Relaxed crystal structures

Ba2Cd (P4/mmm), relaxed in r2SCAN+rVV10:
{"group": "P4/mmm", "cell": {"a": 4.143, "c": 8.332}, "sites": [["Ba", "2h", 0.5, 0.5, 0.2437], ["Cd", "1a", 0, 0, 0]]}

Ba2Pt (P-3m1), relaxed in r2SCAN+rVV10:
{"group": "P-3m1", "cell": {"a": 4.525, "c": 15.363}, "sites": [["Ba", "2c", 0, 0, 0.147], ["Ba", "2d", "1/3", "2/3", 0.6335], ["Pt", "2d", "1/3", "2/3", 0.2567]]}

Ba2As (P-3m1), relaxed in r2SCAN+rVV10:
{"group": "P-3m1", "cell": {"a": 4.715, "c": 16.497}, "sites": [["Ba", "2c", 0, 0, 0.148], ["Ba", "2d", "1/3", "2/3", 0.6405], ["As", "2d", "1/3", "2/3", 0.2532]]}

Ba2As (P-3m1), relaxed in r2SCAN:
{"group": "P-3m1", "cell": {"a": 4.752, "c": 16.668}, "sites": [["Ba", "2c", 0, 0, 0.1496], ["Ba", "2d", "1/3", "2/3", 0.6418], ["As", "2d", "1/3", "2/3", 0.2532]]}

Ba2Pd (P-3m1), relaxed in r2SCAN+rVV10:
{"group": "P-3m1", "cell": {"a": 4.538, "c": 15.379}, "sites": [["Ba", "2c", 0, 0, 0.1437], ["Ba", "2d", "1/3", "2/3", 0.6306], ["Pd", "2d", "1/3", "2/3", 0.2567]]}

Ba2Ag (Fm-3m), relaxed in r2SCAN:
{"group": "Fm-3m", "cell": {"a": 8.117}, "sites": [["Ba", "8c", 0.25, 0.25, 0.25], ["Ag", "4a", 0, 0, 0]]}

Ba2Au (Fm-3m), relaxed in r2SCAN:
{"group": "Fm-3m", "cell": {"a": 7.931}, "sites": [["Ba", "8c", 0.25, 0.25, 0.25], ["Au", "4a", 0, 0, 0]]}

Ba2Au (Fm-3m), relaxed in r2SCAN+rVV10:
{"group": "Fm-3m", "cell": {"a": 7.853}, "sites": [["Ba", "8c", 0.25, 0.25, 0.25], ["Au", "4a", 0, 0, 0]]}
